Relaxed structures from a DFT study of SiBr3CH3 adsorbed on Si-terminated TaSi2(10-12)

They can include metastable forms and reference structures, such as a clean host or a free molecule. Learned potentials proposed many of the starting structures, and made any amorphous part.

A slab (Br3CH3Si61Ta27), relaxed in rev-vdW-DF2 with the first 45 atoms held:
95
Lattice="14.3049 0 0 -4.6427 10.6756 0 0 0 27.5" pbc="T T F"
Si 10.787 1.638 6
Si 6.519 2.264 6.038
Si -0.298 5.197 6
Si 9.74 5.822 6.038
Si 2.923 8.755 6
Si -1.344 9.381 6.038
Si 13.721 0.529 6.488
Si 2.636 4.087 6.488
Si 5.857 7.646 6.488
Ta 8.317 0.564 6.88
Si 4.068 1.101 6.86
Ta 11.538 4.123 6.88
Si 7.289 4.66 6.86
Ta 0.454 7.681 6.88
Si 10.509 8.218 6.86
Ta 0.257 3.004 7.31
Ta 3.478 6.563 7.31
Ta 6.698 10.121 7.31
Ta 1.67 0.107 7.74
Ta 4.891 3.665 7.74
Ta 8.112 7.224 7.74
Si 9.069 3.049 7.759
Si -2.015 6.607 7.759
Si 1.205 10.166 7.759
Si 12.182 1.921 8.132
Si 1.098 5.48 8.132
Si 4.319 9.038 8.132
Si 6.761 2.045 8.581
Si 2.493 2.671 8.62
Si 9.981 5.604 8.581
Si 5.714 6.229 8.62
Si -1.103 9.162 8.581
Si 8.935 9.788 8.62
Si 9.695 0.936 9.069
Si -1.389 4.494 9.069
Si 1.831 8.053 9.069
Si 0.042 1.508 9.442
Si 3.263 5.067 9.442
Si 6.483 8.625 9.442
Ta 4.291 0.971 9.461
Ta 7.512 4.53 9.461
Ta 10.733 8.088 9.461
Ta 10.536 3.411 9.891
Ta -0.548 6.97 9.891
Ta 2.672 10.528 9.891
Ta 11.949 0.514 10.302
Si 5.048 3.44 10.312
Ta 0.863 4.073 10.3
Si 8.267 7.001 10.312
Ta 4.086 7.632 10.3
Si -2.817 10.558 10.313
Si 8.179 2.327 10.698
Si 11.4 5.884 10.698
Si 0.315 9.442 10.698
Si 2.698 2.456 11.248
Si 12.777 3.084 11.175
Si 1.692 6.642 11.176
Si 4.914 10.201 11.175
Si 5.923 6.018 11.258
Si 9.143 9.576 11.261
Si 5.648 1.36 11.717
Si 8.869 4.919 11.715
Si -2.213 8.477 11.715
Ta 0.288 1.411 12.023
Ta 3.507 4.968 12.019
Ta 6.729 8.527 12.024
Si 10.403 1.926 12.21
Si -0.681 5.484 12.208
Si 2.536 9.045 12.209
Ta 3.324 0.231 12.389
Ta 6.544 3.79 12.387
Ta 9.766 7.347 12.387
Ta 7.913 0.914 12.84
Ta 11.134 4.473 12.841
Ta 0.051 8.03 12.841
Si 12.21 0.265 12.943
Si 1.132 3.82 12.94
Si 4.341 7.384 12.935
Si 4.133 2.674 13.232
Si 7.377 6.226 13.24
Si -3.706 9.785 13.24
Si 12.765 2.645 13.577
Si 8.867 3.312 13.62
Si 1.673 6.189 13.58
Si -2.217 6.872 13.62
Si 4.897 9.757 13.578
Si 1.003 10.431 13.625
H 4.902 5.955 15.514
Br 5.884 2.813 16.604
Br 2.387 3.746 16.566
C 4.866 6.009 16.614
H 4.117 6.756 16.916
H 5.854 6.311 16.989
Si 4.416 4.344 17.292
Br 4.384 4.369 19.512

A slab (Br3CH3Si61Ta27), relaxed in rev-vdW-DF2 with the first 45 atoms held:
95
Lattice="14.3049 0 0 -4.6427 10.6756 0 0 0 27.5" pbc="T T F"
Si 10.787 1.638 6
Si 6.519 2.264 6.038
Si -0.298 5.197 6
Si 9.74 5.822 6.038
Si 2.923 8.755 6
Si -1.344 9.381 6.038
Si 13.721 0.529 6.488
Si 2.636 4.087 6.488
Si 5.857 7.646 6.488
Ta 8.317 0.564 6.88
Si 4.068 1.101 6.86
Ta 11.538 4.123 6.88
Si 7.289 4.66 6.86
Ta 0.454 7.681 6.88
Si 10.509 8.218 6.86
Ta 0.257 3.004 7.31
Ta 3.478 6.563 7.31
Ta 6.698 10.121 7.31
Ta 1.67 0.107 7.74
Ta 4.891 3.665 7.74
Ta 8.112 7.224 7.74
Si 9.069 3.049 7.759
Si -2.015 6.607 7.759
Si 1.205 10.166 7.759
Si 12.182 1.921 8.132
Si 1.098 5.48 8.132
Si 4.319 9.038 8.132
Si 6.761 2.045 8.581
Si 2.493 2.671 8.62
Si 9.981 5.604 8.581
Si 5.714 6.229 8.62
Si -1.103 9.162 8.581
Si 8.935 9.788 8.62
Si 9.695 0.936 9.069
Si -1.389 4.494 9.069
Si 1.831 8.053 9.069
Si 0.042 1.508 9.442
Si 3.263 5.067 9.442
Si 6.483 8.625 9.442
Ta 4.291 0.971 9.461
Ta 7.512 4.53 9.461
Ta 10.733 8.088 9.461
Ta 10.536 3.411 9.891
Ta -0.548 6.97 9.891
Ta 2.672 10.528 9.891
Ta 11.95 0.515 10.3
Si 5.047 3.443 10.312
Ta 0.865 4.073 10.302
Si 8.267 7.001 10.312
Ta 4.086 7.631 10.302
Si -2.816 10.558 10.312
Si 8.179 2.326 10.697
Si 11.399 5.883 10.696
Si 0.316 9.443 10.698
Si 12.777 3.081 11.167
Si 1.693 6.643 11.175
Si 4.913 10.2 11.172
Si 2.701 2.459 11.26
Si 5.923 6.019 11.262
Si 9.14 9.577 11.263
Si 5.648 1.361 11.715
Si 8.869 4.919 11.714
Si -2.213 8.475 11.711
Ta 0.287 1.41 12.022
Ta 3.508 4.969 12.023
Ta 6.729 8.529 12.02
Si 10.402 1.927 12.212
Si -0.682 5.486 12.21
Si 2.541 9.044 12.212
Ta 3.324 0.23 12.387
Ta 6.545 3.789 12.388
Ta 9.767 7.346 12.385
Ta 7.914 0.915 12.84
Ta 11.136 4.475 12.838
Ta 0.05 8.032 12.841
Si 12.204 0.274 12.94
Si 1.123 3.824 12.944
Si 4.347 7.387 12.944
Si 4.154 2.668 13.241
Si 7.38 6.23 13.241
Si -3.699 9.783 13.237
Si 12.783 2.665 13.572
Si 8.867 3.317 13.622
Si 1.677 6.202 13.577
Si -2.22 6.874 13.623
Si 4.915 9.774 13.576
Si 1.004 10.432 13.622
Br 8.149 9.09 16.398
Br 0.137 1.625 16.57
Br 10.828 1.432 16.701
Si 12.714 0.432 17.334
C 12.801 0.306 19.182
H 9.095 10.49 19.477
H 12.765 1.311 19.626
H 7.308 10.393 19.554

A slab (Br3CH3Si61Ta27), relaxed in rev-vdW-DF2 with the first 45 atoms held:
95
Lattice="14.3049 0 0 -4.6427 10.6756 0 0 0 27.5" pbc="T T F"
Si 10.787 1.638 6
Si 6.519 2.264 6.038
Si -0.298 5.197 6
Si 9.74 5.822 6.038
Si 2.923 8.755 6
Si -1.344 9.381 6.038
Si 13.721 0.529 6.488
Si 2.636 4.087 6.488
Si 5.857 7.646 6.488
Ta 8.317 0.564 6.88
Si 4.068 1.101 6.86
Ta 11.538 4.123 6.88
Si 7.289 4.66 6.86
Ta 0.454 7.681 6.88
Si 10.509 8.218 6.86
Ta 0.257 3.004 7.31
Ta 3.478 6.563 7.31
Ta 6.698 10.121 7.31
Ta 1.67 0.107 7.74
Ta 4.891 3.665 7.74
Ta 8.112 7.224 7.74
Si 9.069 3.049 7.759
Si -2.015 6.607 7.759
Si 1.205 10.166 7.759
Si 12.182 1.921 8.132
Si 1.098 5.48 8.132
Si 4.319 9.038 8.132
Si 6.761 2.045 8.581
Si 2.493 2.671 8.62
Si 9.981 5.604 8.581
Si 5.714 6.229 8.62
Si -1.103 9.162 8.581
Si 8.935 9.788 8.62
Si 9.695 0.936 9.069
Si -1.389 4.494 9.069
Si 1.831 8.053 9.069
Si 0.042 1.508 9.442
Si 3.263 5.067 9.442
Si 6.483 8.625 9.442
Ta 4.291 0.971 9.461
Ta 7.512 4.53 9.461
Ta 10.733 8.088 9.461
Ta 10.536 3.411 9.891
Ta -0.548 6.97 9.891
Ta 2.672 10.528 9.891
Ta 11.95 0.514 10.301
Si 5.047 3.442 10.313
Ta 0.866 4.073 10.301
Si 8.266 7 10.313
Ta 4.085 7.631 10.302
Si -2.816 10.557 10.312
Si 8.179 2.326 10.698
Si 11.399 5.883 10.695
Si 0.315 9.443 10.698
Si 12.778 3.08 11.162
Si 1.693 6.642 11.175
Si 4.915 10.202 11.174
Si 2.702 2.459 11.259
Si 5.923 6.018 11.26
Si 9.143 9.576 11.262
Si 5.648 1.36 11.715
Si 8.87 4.918 11.713
Si -2.216 8.476 11.716
Ta 0.289 1.41 12.02
Ta 3.508 4.968 12.024
Ta 6.729 8.528 12.024
Si 10.403 1.923 12.211
Si -0.681 5.485 12.207
Si 2.54 9.043 12.21
Ta 3.323 0.23 12.388
Ta 6.546 3.789 12.389
Ta 9.766 7.346 12.387
Ta 7.913 0.914 12.84
Ta 11.138 4.472 12.835
Ta 0.049 8.03 12.841
Si 12.213 0.272 12.942
Si 1.12 3.821 12.944
Si 4.347 7.379 12.944
Si 4.154 2.667 13.24
Si 7.378 6.227 13.24
Si -3.708 9.785 13.243
Si 12.789 2.66 13.564
Si 8.871 3.318 13.623
Si 1.673 6.197 13.578
Si -2.218 6.867 13.622
Si 4.896 9.755 13.575
Si 1.003 10.431 13.621
H 11.976 4.491 16.29
Br -0.076 1.824 16.523
Br 10.661 1.254 16.561
C 12.029 4.226 17.357
Si 12.31 2.403 17.53
H 11.082 4.505 17.843
H -1.45 4.778 17.827
Br 12.446 1.81 19.666

A slab (Br3CH3Si61Ta27), relaxed in rev-vdW-DF2 with the first 45 atoms held:
95
Lattice="14.3049 0 0 -4.6427 10.6756 0 0 0 27.5" pbc="T T F"
Si 10.787 1.638 6
Si 6.519 2.264 6.038
Si -0.298 5.197 6
Si 9.74 5.822 6.038
Si 2.923 8.755 6
Si -1.344 9.381 6.038
Si 13.721 0.529 6.488
Si 2.636 4.087 6.488
Si 5.857 7.646 6.488
Ta 8.317 0.564 6.88
Si 4.068 1.101 6.86
Ta 11.538 4.123 6.88
Si 7.289 4.66 6.86
Ta 0.454 7.681 6.88
Si 10.509 8.218 6.86
Ta 0.257 3.004 7.31
Ta 3.478 6.563 7.31
Ta 6.698 10.121 7.31
Ta 1.67 0.107 7.74
Ta 4.891 3.665 7.74
Ta 8.112 7.224 7.74
Si 9.069 3.049 7.759
Si -2.015 6.607 7.759
Si 1.205 10.166 7.759
Si 12.182 1.921 8.132
Si 1.098 5.48 8.132
Si 4.319 9.038 8.132
Si 6.761 2.045 8.581
Si 2.493 2.671 8.62
Si 9.981 5.604 8.581
Si 5.714 6.229 8.62
Si -1.103 9.162 8.581
Si 8.935 9.788 8.62
Si 9.695 0.936 9.069
Si -1.389 4.494 9.069
Si 1.831 8.053 9.069
Si 0.042 1.508 9.442
Si 3.263 5.067 9.442
Si 6.483 8.625 9.442
Ta 4.291 0.971 9.461
Ta 7.512 4.53 9.461
Ta 10.733 8.088 9.461
Ta 10.536 3.411 9.891
Ta -0.548 6.97 9.891
Ta 2.672 10.528 9.891
Ta 11.949 0.514 10.301
Si 5.046 3.442 10.312
Ta 0.865 4.073 10.302
Si 8.268 7 10.312
Ta 4.086 7.632 10.304
Si -2.816 10.558 10.312
Si 8.178 2.325 10.697
Si 11.399 5.883 10.698
Si 0.315 9.443 10.698
Si 12.777 3.082 11.172
Si 1.693 6.643 11.175
Si 4.914 10.2 11.171
Si 2.703 2.459 11.259
Si 5.923 6.018 11.26
Si 9.143 9.577 11.258
Si 5.648 1.36 11.715
Si 8.87 4.919 11.714
Si -2.215 8.477 11.714
Ta 0.289 1.411 12.02
Ta 3.509 4.969 12.024
Ta 6.732 8.528 12.02
Si 10.402 1.925 12.206
Si -0.682 5.485 12.21
Si 2.539 9.043 12.208
Ta 3.323 0.23 12.388
Ta 6.544 3.789 12.387
Ta 9.765 7.348 12.387
Ta 7.915 0.912 12.838
Ta 11.135 4.472 12.841
Ta 0.049 8.032 12.84
Si 12.212 0.267 12.942
Si 1.125 3.823 12.943
Si 4.35 7.384 12.946
Si 4.155 2.668 13.24
Si 7.377 6.228 13.241
Si -3.71 9.786 13.24
Si 12.776 2.647 13.575
Si 8.864 3.315 13.619
Si 1.678 6.202 13.577
Si -2.22 6.873 13.622
Si 4.905 9.76 13.574
Si 1.005 10.431 13.622
H 10.508 1.434 15.692
Br 13.811 0.606 16.575
Br 6.551 8.788 16.553
C 10.552 1.407 16.792
H 9.552 1.166 17.18
H 10.857 2.397 17.162
Si 11.769 0.124 17.343
Br 11.86 0.004 19.558

A slab (Br3CH3Si61Ta27), relaxed in rev-vdW-DF2 with the first 45 atoms held:
95
Lattice="14.3049 0 0 -4.6427 10.6756 0 0 0 27.5" pbc="T T F"
Si 10.787 1.638 6
Si 6.519 2.264 6.038
Si -0.298 5.197 6
Si 9.74 5.822 6.038
Si 2.923 8.755 6
Si -1.344 9.381 6.038
Si 13.721 0.529 6.488
Si 2.636 4.087 6.488
Si 5.857 7.646 6.488
Ta 8.317 0.564 6.88
Si 4.068 1.101 6.86
Ta 11.538 4.123 6.88
Si 7.289 4.66 6.86
Ta 0.454 7.681 6.88
Si 10.509 8.218 6.86
Ta 0.257 3.004 7.31
Ta 3.478 6.563 7.31
Ta 6.698 10.121 7.31
Ta 1.67 0.107 7.74
Ta 4.891 3.665 7.74
Ta 8.112 7.224 7.74
Si 9.069 3.049 7.759
Si -2.015 6.607 7.759
Si 1.205 10.166 7.759
Si 12.182 1.921 8.132
Si 1.098 5.48 8.132
Si 4.319 9.038 8.132
Si 6.761 2.045 8.581
Si 2.493 2.671 8.62
Si 9.981 5.604 8.581
Si 5.714 6.229 8.62
Si -1.103 9.162 8.581
Si 8.935 9.788 8.62
Si 9.695 0.936 9.069
Si -1.389 4.494 9.069
Si 1.831 8.053 9.069
Si 0.042 1.508 9.442
Si 3.263 5.067 9.442
Si 6.483 8.625 9.442
Ta 4.291 0.971 9.461
Ta 7.512 4.53 9.461
Ta 10.733 8.088 9.461
Ta 10.536 3.411 9.891
Ta -0.548 6.97 9.891
Ta 2.672 10.528 9.891
Ta 11.949 0.514 10.302
Si 5.05 3.441 10.312
Ta 0.864 4.073 10.301
Si 8.266 7 10.313
Ta 4.085 7.632 10.298
Si -2.818 10.558 10.313
Si 8.178 2.327 10.699
Si 11.4 5.884 10.698
Si 0.315 9.443 10.698
Si 2.697 2.455 11.248
Si 12.777 3.084 11.175
Si 1.692 6.641 11.172
Si 4.913 10.2 11.177
Si 5.921 6.017 11.26
Si 9.142 9.576 11.261
Si 5.648 1.359 11.719
Si 8.868 4.919 11.714
Si -2.215 8.477 11.714
Ta 0.287 1.41 12.023
Ta 3.506 4.968 12.019
Ta 6.727 8.525 12.024
Si 10.403 1.925 12.209
Si -0.681 5.485 12.212
Si 2.539 9.043 12.21
Ta 3.324 0.23 12.388
Ta 6.544 3.789 12.39
Ta 9.765 7.347 12.389
Ta 7.914 0.912 12.84
Ta 11.133 4.473 12.84
Ta 0.05 8.033 12.841
Si 12.209 0.262 12.944
Si 1.125 3.829 12.939
Si 4.341 7.376 12.939
Si 4.134 2.671 13.226
Si 7.375 6.228 13.241
Si -3.706 9.785 13.241
Si 12.761 2.642 13.576
Si 8.869 3.312 13.618
Si 1.698 6.219 13.576
Si -2.217 6.873 13.621
Si 4.889 9.748 13.58
Si 1.004 10.431 13.624
H 2.743 3.88 15.733
Br 6.086 3.268 16.505
Br 4.771 6.642 16.514
C 2.811 3.931 16.831
H 2.668 2.921 17.243
H 2.021 4.595 17.213
Si 4.478 4.579 17.322
Br 4.671 4.661 19.533
